Relaxed structures from a DFT study of interstitial Ni at the 90° Shockley partial in Si (Fd-3m)

They can include metastable forms and reference structures, such as a clean host or a free molecule. Learned potentials proposed many of the starting structures, and made any amorphous part.

The defect in the dipole's cell (NiSi576, charge +2), relaxed in r2SCAN:
577
Lattice="18.8602 -18.9094 0.0129 21.0645 18.9094 -0.0214 0 0 15.3992" pbc="T T T"
Si 19.636 -16.147 0.019
Si 21.83 -15.349 0.02
Si 15.069 -12.988 0.014
Si 21.734 -12.989 0.014
Si 17.291 -12.199 0.016
Si 23.922 -12.163 0.013
Si 10.55 -9.859 0.017
Si 17.261 -9.832 0.012
Si 23.896 -9.819 0.009
Si 19.486 -9.051 0.011
Si 19.52 -6.687 0.012
Si 26.126 -6.699 0
Si 8.263 -5.882 0.01
Si 15.07 -5.895 0.006
Si 21.747 -5.9 0.008
Si 28.339 -5.93 0.022
Si 28.383 -3.584 0.027
Si 15.169 -3.528 0.006
Si 21.855 -3.538 0.01
Si 3.682 -2.757 0.02
Si 17.442 -2.757 0.006
Si 24.089 -2.751 0.001
Si 17.742 -0.406 0.015
Si 1.082 0.398 0.029
Si 19.98 0.397 -0.004
Si 20.264 2.749 0.007
Si 34.012 2.71 0.01
Si 7.339 2.788 0.003
Si 13.747 2.891 0.017
Si 22.512 3.544 0.006
Si 15.957 3.6 0.007
Si 36.223 3.555 0.003
Si 29.36 5.845 0.025
Si 16.021 5.936 0.011
Si 22.623 5.905 0.005
Si 18.231 6.707 0.003
Si 24.865 6.681 0.007
Si 31.61 6.65 -0.001
Si 24.897 9.049 0.004
Si 11.643 9.054 -0.006
Si 18.253 9.057 0.005
Si 13.858 9.796 0.034
Si 20.461 9.848 -0.001
Si 27.131 9.831 0.015
Si 20.425 12.207 -0.004
Si 27.107 12.207 0.002
Si 16.026 12.942 -0.012
Si 22.636 12.995 -0.005
Si 22.534 15.356 -0.008
Si 18.098 16.132 -0.015
Si 30.596 -2.855 0.105
Si 3.346 -0.398 0.081
Si 7.63 0.425 0.073
Si 29.321 3.45 0.055
Si 13.843 12.125 0.081
Si 13.352 0.61 0.264
Si 31.174 -0.584 0.667
Si 11.137 0.613 1.256
Si 33.361 -0.597 1.677
Si 11.721 -3.425 1.807
Si 10.579 2.863 1.761
Si 16.319 -16.142 1.94
Si 18.524 -15.345 1.944
Si 18.418 -12.985 1.939
Si 25.023 -12.959 1.924
Si 13.894 -12.252 1.937
Si 20.628 -12.198 1.937
Si 13.891 -9.859 1.93
Si 20.595 -9.839 1.934
Si 27.187 -9.819 1.908
Si 16.131 -9.061 1.939
Si 29.407 -9.094 1.926
Si 9.432 -9.038 1.943
Si 22.804 -9.042 1.934
Si 29.4 -6.772 1.932
Si 16.166 -6.684 1.941
Si 22.834 -6.689 1.933
Si 9.437 -6.634 1.931
Si 18.413 -5.907 1.937
Si 25.05 -5.909 1.925
Si 11.688 -5.823 1.87
Si 25.142 -3.556 1.928
Si 4.834 -3.534 1.949
Si 18.52 -3.541 1.942
Si 33.755 -2.888 1.933
Si 20.77 -2.751 1.932
Si 14.058 -2.702 1.91
Si 21.049 -0.397 1.916
Si 27.613 -0.431 1.889
Si 23.318 0.392 1.867
Si 37.708 0.405 1.913
Si 23.624 2.743 1.92
Si 4.075 2.761 1.935
Si 16.971 2.753 1.938
Si 32.732 3.387 1.927
Si 19.196 3.543 1.934
Si 25.915 3.496 1.918
Si 6.23 3.606 1.906
Si 12.714 3.724 1.922
Si 32.719 5.804 1.919
Si 19.303 5.901 1.93
Si 25.991 5.873 1.923
Si 12.737 6.031 1.933
Si 14.955 6.725 1.939
Si 21.526 6.696 1.929
Si 8.344 6.767 1.863
Si 28.269 9.035 1.939
Si 21.561 9.059 1.927
Si 17.158 9.844 1.929
Si 23.785 9.846 1.927
Si 17.12 12.191 1.928
Si 23.759 12.213 1.924
Si 19.315 12.988 1.923
Si 25.983 13.008 1.927
Si 19.204 15.34 1.912
Si 21.396 16.144 1.914
Si 21.08 18.505 1.925
Si 31.59 -5.992 2.01
Si 27.359 -2.787 1.958
Si 7.06 -2.707 1.956
Si 14.532 -0.374 2.012
Si 4.479 0.413 2
Si 16.75 0.398 1.964
Si 30.387 2.637 2.024
Si 28.25 6.638 1.963
Si 14.962 9.051 1.954
Si 31.573 -3.657 2.059
Si 6.791 -0.341 2.107
Si 29.81 0.327 2.331
Si 11.235 -0.344 3.463
Si 34.263 0.347 3.688
Si 9.471 3.681 3.696
Si 26.09 -9.069 3.839
Si 12.775 -9.03 3.846
Si 12.793 -6.631 3.825
Si 24.078 -2.757 3.849
Si 10.66 -2.65 3.755
Si 24.299 -0.401 3.826
Si 36.57 -0.412 3.789
Si 1.103 0.406 3.847
Si 26.517 0.371 3.781
Si 33.984 2.711 3.828
Si 13.687 2.779 3.829
Si 22.527 3.54 3.845
Si 36.209 3.536 3.835
Si 22.634 5.906 3.849
Si 9.45 6.006 3.766
Si 24.879 6.686 3.845
Si 24.914 9.063 3.847
Si 20.418 12.196 3.849
Si 27.149 12.255 3.848
Si 22.626 12.986 3.846
Si 22.517 15.345 3.839
Si 18.11 16.148 3.837
Si 19.644 -16.144 3.869
Si 21.834 -15.343 3.871
Si 15.061 -13.006 3.857
Si 21.731 -12.99 3.863
Si 17.285 -12.211 3.861
Si 23.926 -12.194 3.858
Si 10.548 -9.869 3.862
Si 17.26 -9.845 3.859
Si 23.889 -9.849 3.856
Si 19.485 -9.059 3.858
Si 19.521 -6.697 3.857
Si 26.093 -6.74 3.85
Si 28.309 -6.036 3.853
Si 15.054 -5.87 3.864
Si 21.745 -5.903 3.856
Si 8.325 -5.802 3.864
Si 28.332 -3.728 3.866
Si 34.817 -3.61 3.882
Si 15.129 -3.493 3.871
Si 21.852 -3.546 3.854
Si 8.312 -3.388 3.855
Si 3.658 -2.765 3.863
Si 17.422 -2.745 3.868
Si 3.334 -0.405 3.87
Si 17.728 -0.394 3.924
Si 13.432 0.422 3.903
Si 19.998 0.395 3.875
Si 20.277 2.749 3.856
Si 26.989 2.699 3.876
Si 7.296 2.892 3.857
Si 15.905 3.546 3.858
Si 29.358 5.82 3.913
Si 15.999 5.898 3.863
Si 31.608 6.636 3.853
Si 18.212 6.685 3.853
Si 11.645 6.771 3.852
Si 18.242 9.038 3.851
Si 11.639 9.092 3.859
Si 13.857 9.82 3.873
Si 20.451 9.837 3.852
Si 27.153 9.863 3.856
Si 13.837 12.148 3.9
Si 16.022 12.956 3.861
Si 30.466 -2.86 4.011
Si 29.326 3.419 3.973
Si 7.703 0.602 4.123
Si 29.902 -0.615 4.541
Si 9.907 0.605 5.123
Si 27.691 -0.612 5.533
Si 10.447 2.849 5.629
Si 11.71 -3.435 5.739
Si 33.412 -0.428 5.715
Si 37.701 0.399 5.707
Si 8.358 6.748 5.715
Si 21.103 18.512 5.745
Si 16.296 -16.151 5.786
Si 18.507 -15.355 5.792
Si 18.409 -12.994 5.789
Si 25.022 -12.944 5.797
Si 13.937 -12.204 5.782
Si 20.62 -12.208 5.788
Si 13.913 -9.828 5.77
Si 20.585 -9.849 5.786
Si 27.194 -9.828 5.76
Si 22.794 -9.059 5.78
Si 29.401 -9.064 5.793
Si 9.43 -9.045 5.788
Si 16.148 -9.047 5.781
Si 16.18 -6.679 5.779
Si 22.817 -6.711 5.782
Si 29.398 -6.741 5.801
Si 9.435 -6.645 5.785
Si 31.603 -5.998 5.837
Si 18.424 -5.905 5.781
Si 25.027 -5.942 5.775
Si 11.682 -5.831 5.763
Si 25.091 -3.606 5.78
Si 4.817 -3.549 5.781
Si 18.535 -3.545 5.782
Si 27.3 -2.895 5.773
Si 20.785 -2.751 5.781
Si 33.704 -2.79 5.781
Si 7.029 -2.707 5.771
Si 14.018 -2.697 5.818
Si 21.071 -0.399 5.794
Si 4.319 0.408 5.823
Si 16.59 0.401 5.847
Si 23.31 0.403 5.776
Si 16.959 2.743 5.785
Si 4.078 2.773 5.784
Si 23.605 2.755 5.781
Si 19.191 3.536 5.776
Si 25.878 3.528 5.78
Si 32.856 3.512 5.785
Si 6.238 3.629 5.801
Si 12.66 3.581 5.755
Si 12.704 5.927 5.763
Si 19.301 5.898 5.777
Si 25.977 5.895 5.779
Si 32.781 5.885 5.774
Si 14.918 6.693 5.782
Si 21.527 6.688 5.773
Si 28.232 6.663 5.808
Si 14.939 9.036 5.794
Si 21.561 9.051 5.774
Si 28.261 9.05 5.786
Si 17.148 9.815 5.775
Si 23.785 9.836 5.772
Si 17.123 12.159 5.772
Si 23.754 12.203 5.769
Si 19.31 12.988 5.77
Si 25.976 12.996 5.77
Si 19.216 15.348 5.764
Si 21.407 16.148 5.766
Si 31.577 -3.674 5.885
Si 6.527 -0.374 5.884
Si 14.268 -0.337 5.948
Si 30.633 2.68 5.887
Si 31.229 0.373 6.181
Si 9.813 -0.375 7.309
Si 10.41 -2.682 7.596
Si 24.461 -0.407 7.646
Si 26.785 0.334 7.552
Si 34.517 0.376 7.601
Si 9.467 3.674 7.588
Si 9.441 5.997 7.642
Si 19.638 -16.147 7.718
Si 21.83 -15.348 7.72
Si 15.067 -12.992 7.714
Si 21.735 -12.988 7.713
Si 17.29 -12.2 7.716
Si 23.923 -12.161 7.712
Si 10.549 -9.86 7.715
Si 17.26 -9.833 7.712
Si 23.898 -9.818 7.708
Si 19.486 -9.051 7.711
Si 12.784 -9.05 7.697
Si 26.107 -9.037 7.685
Si 12.814 -6.665 7.674
Si 19.52 -6.688 7.712
Si 26.128 -6.696 7.7
Si 8.262 -5.882 7.709
Si 15.069 -5.896 7.705
Si 21.748 -5.9 7.708
Si 28.341 -5.929 7.72
Si 28.386 -3.583 7.735
Si 34.81 -3.631 7.679
Si 8.186 -3.509 7.698
Si 15.169 -3.529 7.705
Si 21.858 -3.538 7.712
Si 3.681 -2.756 7.721
Si 17.442 -2.758 7.705
Si 24.094 -2.751 7.704
Si 17.742 -0.407 7.715
Si 36.725 -0.407 7.662
Si 1.084 0.398 7.73
Si 19.979 0.397 7.696
Si 20.264 2.749 7.705
Si 27.027 2.696 7.668
Si 34.011 2.71 7.713
Si 7.34 2.79 7.702
Si 13.747 2.891 7.715
Si 29.335 3.431 7.747
Si 22.512 3.544 7.703
Si 15.957 3.599 7.704
Si 36.223 3.552 7.703
Si 29.364 5.83 7.721
Si 16.021 5.935 7.704
Si 22.622 5.905 7.703
Si 31.608 6.649 7.697
Si 11.647 6.739 7.683
Si 18.23 6.708 7.702
Si 24.865 6.681 7.704
Si 24.897 9.049 7.702
Si 11.644 9.062 7.69
Si 18.252 9.057 7.704
Si 13.852 9.822 7.719
Si 20.46 9.848 7.698
Si 27.131 9.833 7.711
Si 13.829 12.156 7.748
Si 20.425 12.207 7.695
Si 27.106 12.208 7.7
Si 16.024 12.942 7.687
Si 22.635 12.996 7.695
Si 22.533 15.356 7.694
Si 18.108 16.137 7.686
Si 3.347 -0.397 7.781
Si 7.63 0.427 7.773
Si 30.601 -2.854 7.851
Si 13.351 0.609 7.963
Si 31.139 -0.611 8.367
Si 11.136 0.613 8.954
Si 33.342 -0.602 9.362
Si 11.72 -3.424 9.506
Si 10.579 2.863 9.46
Si 16.319 -16.142 9.642
Si 18.524 -15.344 9.644
Si 18.419 -12.984 9.638
Si 25.023 -12.959 9.623
Si 13.895 -12.249 9.637
Si 20.628 -12.197 9.636
Si 13.892 -9.857 9.629
Si 20.596 -9.838 9.633
Si 27.187 -9.82 9.606
Si 16.131 -9.06 9.638
Si 29.406 -9.094 9.625
Si 9.432 -9.036 9.641
Si 22.805 -9.041 9.634
Si 29.4 -6.773 9.631
Si 16.166 -6.683 9.641
Si 22.836 -6.688 9.633
Si 9.437 -6.633 9.629
Si 18.413 -5.907 9.637
Si 25.053 -5.907 9.626
Si 11.688 -5.822 9.569
Si 25.149 -3.554 9.632
Si 4.834 -3.534 9.649
Si 18.52 -3.541 9.641
Si 33.753 -2.891 9.619
Si 20.77 -2.751 9.631
Si 14.057 -2.701 9.608
Si 21.049 -0.397 9.615
Si 27.626 -0.427 9.598
Si 23.319 0.392 9.565
Si 37.708 0.406 9.614
Si 23.622 2.743 9.617
Si 4.075 2.761 9.634
Si 16.97 2.754 9.636
Si 32.73 3.396 9.627
Si 19.195 3.544 9.632
Si 25.912 3.497 9.611
Si 6.229 3.607 9.605
Si 12.714 3.725 9.62
Si 32.719 5.809 9.618
Si 19.302 5.902 9.629
Si 25.99 5.874 9.619
Si 12.736 6.032 9.629
Si 14.955 6.726 9.629
Si 21.525 6.697 9.627
Si 8.343 6.766 9.562
Si 28.268 9.038 9.634
Si 14.961 9.052 9.634
Si 21.56 9.059 9.626
Si 17.157 9.846 9.628
Si 23.785 9.847 9.625
Si 17.119 12.193 9.626
Si 23.759 12.213 9.623
Si 19.314 12.989 9.621
Si 25.983 13.009 9.626
Si 19.202 15.343 9.618
Si 21.395 16.144 9.618
Si 21.079 18.505 9.625
Si 31.596 -6.014 9.708
Si 27.367 -2.783 9.667
Si 7.06 -2.707 9.656
Si 14.531 -0.373 9.71
Si 4.479 0.413 9.7
Si 16.749 0.398 9.662
Si 30.387 2.64 9.731
Si 28.249 6.642 9.652
Si 31.583 -3.69 9.78
Si 6.791 -0.341 9.807
Si 29.828 0.324 10.048
Si 11.235 -0.343 11.162
Si 34.254 0.354 11.368
Si 9.471 3.678 11.395
Si 26.093 -9.066 11.538
Si 12.776 -9.027 11.545
Si 12.793 -6.628 11.524
Si 24.076 -2.757 11.547
Si 10.66 -2.649 11.454
Si 24.297 -0.401 11.525
Si 36.562 -0.411 11.485
Si 1.102 0.406 11.547
Si 26.514 0.377 11.479
Si 33.984 2.72 11.523
Si 13.687 2.78 11.527
Si 22.526 3.541 11.543
Si 36.21 3.542 11.535
Si 22.633 5.907 11.547
Si 9.448 6.002 11.464
Si 24.878 6.687 11.543
Si 18.242 9.039 11.55
Si 24.914 9.063 11.545
Si 20.416 12.197 11.547
Si 27.149 12.255 11.546
Si 22.625 12.986 11.546
Si 22.517 15.345 11.541
Si 18.095 16.148 11.54
Si 19.643 -16.143 11.569
Si 21.834 -15.343 11.57
Si 15.063 -13.001 11.557
Si 21.731 -12.989 11.562
Si 17.287 -12.209 11.56
Si 23.927 -12.194 11.557
Si 10.548 -9.863 11.561
Si 17.261 -9.843 11.558
Si 23.891 -9.847 11.555
Si 19.487 -9.058 11.557
Si 19.521 -6.696 11.557
Si 26.1 -6.735 11.55
Si 28.317 -6.021 11.552
Si 15.054 -5.869 11.563
Si 21.745 -5.903 11.555
Si 8.325 -5.802 11.563
Si 28.35 -3.707 11.583
Si 34.793 -3.603 11.581
Si 15.128 -3.492 11.57
Si 21.851 -3.546 11.552
Si 8.312 -3.388 11.554
Si 3.658 -2.766 11.564
Si 17.421 -2.743 11.566
Si 3.334 -0.406 11.57
Si 17.726 -0.393 11.623
Si 13.432 0.423 11.602
Si 19.996 0.396 11.573
Si 20.276 2.749 11.555
Si 26.976 2.707 11.573
Si 7.295 2.89 11.557
Si 15.904 3.549 11.556
Si 29.302 3.45 11.649
Si 29.353 5.843 11.605
Si 15.998 5.901 11.558
Si 31.608 6.644 11.55
Si 18.212 6.685 11.552
Si 11.643 6.765 11.55
Si 11.637 9.084 11.555
Si 13.864 9.786 11.565
Si 20.45 9.837 11.551
Si 27.153 9.863 11.553
Si 13.857 12.104 11.576
Si 16.024 12.959 11.562
Si 30.504 -2.885 11.728
Si 7.703 0.6 11.822
Si 29.889 -0.577 12.287
Si 9.907 0.603 12.823
Si 27.682 -0.598 13.239
Si 10.447 2.848 13.328
Si 11.711 -3.434 13.439
Si 33.407 -0.374 13.405
Si 37.695 0.398 13.404
Si 8.354 6.737 13.414
Si 21.099 18.513 13.443
Si 16.294 -16.15 13.486
Si 18.507 -15.356 13.491
Si 18.408 -12.994 13.489
Si 25.017 -12.95 13.496
Si 13.941 -12.198 13.482
Si 20.62 -12.208 13.488
Si 13.914 -9.823 13.469
Si 20.585 -9.849 13.486
Si 27.184 -9.842 13.46
Si 22.794 -9.06 13.479
Si 29.392 -9.091 13.493
Si 9.431 -9.044 13.489
Si 16.149 -9.044 13.481
Si 29.37 -6.773 13.5
Si 16.18 -6.676 13.478
Si 22.817 -6.711 13.481
Si 9.436 -6.644 13.485
Si 31.61 -6.159 13.537
Si 18.424 -5.904 13.48
Si 25.028 -5.942 13.474
Si 11.682 -5.83 13.463
Si 25.088 -3.606 13.477
Si 4.819 -3.55 13.48
Si 18.534 -3.544 13.48
Si 27.293 -2.885 13.475
Si 20.782 -2.75 13.479
Si 33.67 -2.811 13.486
Si 7.03 -2.709 13.471
Si 14.019 -2.696 13.518
Ni 31.52 -1.674 13.501
Si 21.068 -0.398 13.491
Si 4.318 0.406 13.522
Si 16.59 0.404 13.546
Si 23.305 0.405 13.473
Si 16.958 2.747 13.484
Si 4.076 2.771 13.483
Si 23.602 2.756 13.48
Si 19.192 3.537 13.476
Si 25.873 3.533 13.48
Si 32.858 3.522 13.481
Si 6.236 3.624 13.501
Si 12.661 3.58 13.454
Si 12.705 5.925 13.463
Si 19.301 5.899 13.477
Si 25.975 5.9 13.479
Si 32.785 5.896 13.472
Si 14.92 6.687 13.484
Si 21.527 6.688 13.473
Si 28.229 6.671 13.508
Si 14.943 9.026 13.498
Si 21.56 9.051 13.473
Si 28.26 9.056 13.486
Si 17.149 9.814 13.476
Si 23.785 9.835 13.472
Si 17.122 12.159 13.472
Si 23.754 12.202 13.468
Si 19.31 12.988 13.47
Si 25.976 12.994 13.47
Si 19.208 15.348 13.463
Si 21.403 16.148 13.466
Si 31.579 -3.884 13.596
Si 6.527 -0.375 13.584
Si 14.268 -0.335 13.648
Si 30.602 2.763 13.564
Si 31.251 0.537 13.978
Si 9.814 -0.375 15.01
Si 10.411 -2.682 15.297
Si 24.452 -0.406 15.344
Si 26.771 0.34 15.251
Si 34.52 0.376 15.307
Si 9.466 3.67 15.288
Si 9.44 5.993 15.343
Si 12.785 -9.049 15.397
Si 26.106 -9.04 15.385
Si 12.815 -6.664 15.374
Si 34.788 -3.628 15.382
Si 8.187 -3.51 15.398
Si 36.725 -0.412 15.36
Si 27.02 2.701 15.368
Si 11.647 6.732 15.384
